Relaxed surfaces of Hf2Zr2Sb4Os2PdPt (Pmm2)

Miller indices refer to the conventional cell with roughly a = 4.5 Å, b = 4.5 Å, c = 12.7 Å. A slab's termination, or an adsorbate's site, needn't be the most stable one. Unless it was free, the lattice is the bulk crystal's, which may come from another functional.

A (001) slab (2 Hf, 2 Os, 1 Pd, 1 Pt, 4 Sb and 2 Zr atoms), relaxed in r2SCAN with the first 6 atoms held:
12
Lattice="4.4738 0 0 0 4.4789 0 0 0 26.0893" pbc="T T F"
Sb 2.237 2.239 10.603
Hf 0 0 10.656
Pt 0 2.239 12.234
Sb 0 0 13.901
Zr 2.237 2.239 13.852
Os 2.237 0 15.439
Sb 0 0 7.44
Zr 2.237 2.239 7.56
Os 2.237 0 9.112
Hf 0 0 16.978
Sb 2.237 2.239 17.067
Pd 0 2.239 18.446

A (001) slab (4 Hf, 4 Os, 2 Pd, 2 Pt, 8 Sb and 4 Zr atoms), relaxed in r2SCAN with the first 10 atoms held:
24
Lattice="4.4789 0 0 0 8.9475 0 0 0 27.7086" pbc="T T F"
Sb 2.239 2.237 12.222
Sb 2.239 6.711 12.222
Hf 0 0 12.275
Hf 0 4.474 12.275
Pt 2.239 0 13.853
Pt 2.239 4.474 13.853
Sb 0 0 15.52
Zr 2.239 2.237 15.471
Sb 0 4.474 15.52
Zr 2.239 6.711 15.471
Pd 2.239 0 7.764
Sb 0 0 9.104
Sb 0 4.474 9.07
Zr 2.239 2.359 9.162
Zr 2.239 6.588 9.162
Os 0 2.234 10.725
Os 0 6.713 10.725
Os 0 2.216 17.025
Os 0 6.731 17.025
Hf 0 4.474 18.531
Hf 0 0 18.572
Sb 2.239 2.106 18.715
Sb 2.239 6.842 18.715
Pd 2.239 4.474 19.948

A (100) slab (6 Hf, 6 Os, 3 Pd, 3 Pt, 12 Sb and 6 Zr atoms), relaxed in r2SCAN with the first 12 atoms held:
36
Lattice="4.4738 0 0 0 12.7086 0 0 0 26.1973" pbc="T T F"
Sb 2.237 0.074 11.979
Zr 2.237 3.177 11.979
Pd 0 4.796 11.979
Sb 2.237 6.405 11.979
Zr 2.237 9.533 11.979
Pt 0 11.151 11.979
Hf 0 0.02 14.218
Os 2.237 1.595 14.218
Sb 0 3.152 14.218
Hf 0 6.379 14.218
Os 2.237 7.946 14.218
Sb 0 9.484 14.218
Sb 2.237 0.027 7.378
Sb 2.237 6.372 7.405
Zr 2.237 3.048 7.581
Pd 0 4.692 7.633
Zr 2.237 9.424 7.561
Pt 0 11.037 7.666
Os 2.237 1.624 9.725
Hf 0 6.349 9.691
Os 2.237 7.972 9.729
Hf 0 12.704 9.699
Sb 0 3.105 9.769
Sb 0 9.427 9.779
Sb 2.237 0.055 16.437
Sb 2.237 6.392 16.44
Zr 2.237 3.139 16.519
Pd 0 4.825 16.456
Zr 2.237 9.497 16.521
Pt 0 11.186 16.456
Os 2.237 1.654 18.532
Os 2.237 8.007 18.546
Hf 0 0.123 18.612
Hf 0 6.488 18.609
Sb 0 3.316 18.929
Sb 0 9.661 18.943

A (010) slab (6 Hf, 6 Os, 3 Pd, 3 Pt, 12 Sb and 6 Zr atoms), relaxed in r2SCAN with the first 12 atoms held:
36
Lattice="4.4789 0 0 0 12.7086 0 0 0 26.1844" pbc="T T F"
Zr 2.239 3.175 11.974
Os 0 4.763 11.974
Sb 2.239 6.304 11.974
Zr 2.239 9.532 11.974
Os 0 11.113 11.974
Sb 2.239 12.635 11.974
Pt 2.239 1.557 14.211
Sb 0 3.225 14.211
Hf 0 6.33 14.211
Pd 2.239 7.913 14.211
Sb 0 9.556 14.211
Hf 0 12.688 14.211
Sb 2.239 0.077 7.271
Sb 2.239 6.432 7.291
Zr 2.239 3.272 7.559
Zr 2.239 9.643 7.565
Os 0 4.813 7.678
Os 0 11.166 7.666
Pt 2.239 1.587 9.735
Hf 0 6.298 9.697
Pd 2.239 7.938 9.733
Hf 0 12.658 9.694
Sb 0 3.201 9.752
Sb 0 9.538 9.751
Os 0 4.793 16.446
Sb 2.239 6.262 16.416
Os 0 11.142 16.446
Sb 2.239 12.582 16.405
Zr 2.239 3.147 16.502
Zr 2.239 9.497 16.51
Pt 2.239 1.442 18.557
Hf 0 6.213 18.59
Pd 2.239 7.805 18.593
Hf 0 12.584 18.613
Sb 0 3.206 18.825
Sb 0 9.55 18.801

A (102) slab (6 Hf, 6 Os, 3 Pd, 3 Pt, 12 Sb and 6 Zr atoms), relaxed in r2SCAN with the first 12 atoms held:
36
Lattice="4.4738 0 0 0 15.5483 0 0 0 24.1952" pbc="T T F"
Sb 2.237 1.351 11.161
Sb 0 5.157 11.218
Sb 2.237 9.106 11.174
Sb 0 12.913 11.231
Pt 0 0.017 12.101
Os 2.237 3.884 12.115
Pd 0 7.791 12.101
Os 2.237 11.656 12.117
Hf 0 2.597 13.022
Zr 2.237 6.467 13.034
Hf 0 10.375 13.02
Zr 2.237 14.243 13.033
Sb 2.237 14.302 7.649
Sb 0 2.526 7.711
Sb 2.237 6.527 7.692
Sb 0 10.307 7.692
Os 2.237 1.283 8.475
Pd 0 5.195 8.487
Os 2.237 9.06 8.472
Pt 0 12.975 8.507
Zr 2.237 3.887 9.346
Hf 0 7.78 9.35
Zr 2.237 11.655 9.346
Hf 0 15.543 9.352
Sb 2.237 3.907 14.834
Sb 0 7.759 14.883
Sb 2.237 11.656 14.854
Sb 0 15.515 14.903
Os 2.237 6.483 15.731
Os 2.237 14.252 15.739
Pt 0 2.588 15.829
Pd 0 10.355 15.808
Zr 2.237 1.26 16.611
Hf 0 5.206 16.581
Zr 2.237 8.997 16.611
Hf 0 12.997 16.583

A (010) slab (12 Hf, 12 Os, 6 Pd, 6 Pt, 24 Sb and 12 Zr atoms), relaxed in r2SCAN:
72
Lattice="4.4789 0 0 0 25.4171 0 0 0 28.4213" pbc="T T F"
Sb 2.239 19.14 7.33
Sb 2.239 25.19 7.423
Zr 2.239 22.194 7.622
Zr 2.239 16.055 7.693
Os 0 23.81 7.684
Os 0 17.528 7.788
Sb 0 3.291 9.539
Sb 0 9.584 9.605
Pt 2.239 1.515 9.717
Hf 0 12.629 9.727
Pt 2.239 14.217 9.722
Hf 0 25.387 9.73
Hf 0 6.27 9.806
Pd 2.239 7.857 9.807
Sb 0 15.859 9.836
Hf 0 18.987 9.806
Pd 2.239 20.613 9.817
Sb 0 22.232 9.817
Zr 2.239 3.152 11.851
Os 0 4.814 11.915
Zr 2.239 9.573 11.873
Os 0 11.186 11.95
Sb 2.239 6.273 11.96
Sb 2.239 12.664 11.974
Zr 2.239 15.878 12.025
Zr 2.239 22.237 12.03
Os 0 23.829 12.013
Sb 2.239 25.336 11.96
Os 0 17.461 12.072
Sb 2.239 18.999 12.052
Sb 0 3.219 14.133
Pd 2.239 7.936 14.142
Sb 0 9.57 14.149
Hf 0 0.004 14.209
Pt 2.239 1.573 14.153
Hf 0 6.355 14.163
Hf 0 12.713 14.212
Pt 2.239 14.281 14.268
Sb 0 15.928 14.288
Hf 0 19.064 14.258
Pd 2.239 20.644 14.28
Sb 0 22.279 14.272
Os 0 4.752 16.349
Zr 2.239 3.17 16.396
Sb 2.239 6.291 16.369
Zr 2.239 9.529 16.391
Os 0 11.121 16.408
Sb 2.239 25.373 16.447
Sb 2.239 12.627 16.461
Os 0 17.523 16.506
Sb 2.239 18.982 16.462
Zr 2.239 22.281 16.548
Os 0 23.894 16.472
Zr 2.239 15.86 16.57
Sb 0 3.151 18.585
Hf 0 6.278 18.615
Pd 2.239 7.904 18.604
Sb 0 9.524 18.604
Hf 0 18.979 18.615
Pd 2.239 20.565 18.614
Pt 2.239 1.509 18.7
Hf 0 12.678 18.692
Pt 2.239 14.223 18.704
Hf 0 25.338 18.695
Sb 0 22.293 18.817
Sb 0 16 18.882
Os 0 4.819 20.633
Zr 2.239 3.347 20.728
Os 0 11.101 20.737
Zr 2.239 9.485 20.8
Sb 2.239 12.482 20.998
Sb 2.239 6.432 21.091

A (100) slab (12 Hf, 12 Os, 6 Pd, 6 Pt, 24 Sb and 12 Zr atoms), relaxed in r2SCAN:
72
Lattice="4.4738 0 0 0 25.4171 0 0 0 28.4368" pbc="T T F"
Sb 0 3.336 7.308
Sb 0 9.281 7.404
Hf 0 0.235 7.733
Hf 0 6.304 7.665
Os 2.237 7.918 7.682
Os 2.237 1.673 7.81
Sb 2.237 12.8 9.543
Sb 2.237 19.128 9.622
Zr 2.237 9.496 9.733
Pt 0 11.076 9.742
Zr 2.237 22.214 9.7
Pt 0 23.844 9.737
Zr 2.237 3.125 9.81
Zr 2.237 15.802 9.776
Pd 0 17.453 9.839
Sb 2.237 0.022 9.874
Pd 0 4.795 9.852
Sb 2.237 6.364 9.852
Hf 0 12.692 11.849
Os 2.237 14.344 11.88
Sb 0 15.814 11.936
Hf 0 19.151 11.868
Os 2.237 20.743 11.927
Os 2.237 7.946 12.04
Sb 0 9.46 11.973
Sb 0 22.24 11.958
Hf 0 0.03 12.052
Os 2.237 1.594 12.108
Sb 0 3.147 12.077
Hf 0 6.369 12.07
Sb 2.237 12.78 14.124
Zr 2.237 15.912 14.141
Pd 0 17.525 14.115
Sb 2.237 19.132 14.13
Zr 2.237 9.558 14.23
Pt 0 11.164 14.154
Zr 2.237 22.267 14.206
Sb 2.237 0.072 14.313
Zr 2.237 3.203 14.295
Pd 0 4.816 14.322
Sb 2.237 6.423 14.306
Pt 0 23.873 14.283
Os 2.237 14.303 16.329
Hf 0 12.738 16.385
Sb 0 15.856 16.36
Hf 0 19.077 16.367
Os 2.237 20.655 16.397
Sb 0 3.106 16.5
Os 2.237 8.034 16.509
Sb 0 9.532 16.478
Sb 0 22.169 16.463
Os 2.237 1.635 16.557
Hf 0 6.442 16.569
Hf 0 25.401 16.588
Pd 0 4.744 18.598
Sb 2.237 12.731 18.563
Zr 2.237 15.833 18.627
Pd 0 17.504 18.585
Sb 2.237 19.073 18.585
Zr 2.237 3.094 18.661
Zr 2.237 9.506 18.736
Pt 0 11.135 18.7
Zr 2.237 22.205 18.703
Pt 0 23.784 18.695
Sb 2.237 6.419 18.815
Sb 2.237 0.092 18.893
Os 2.237 14.382 20.627
Hf 0 12.943 20.704
Hf 0 19.013 20.772
Os 2.237 20.626 20.755
Sb 0 21.99 21.033
Sb 0 16.045 21.129
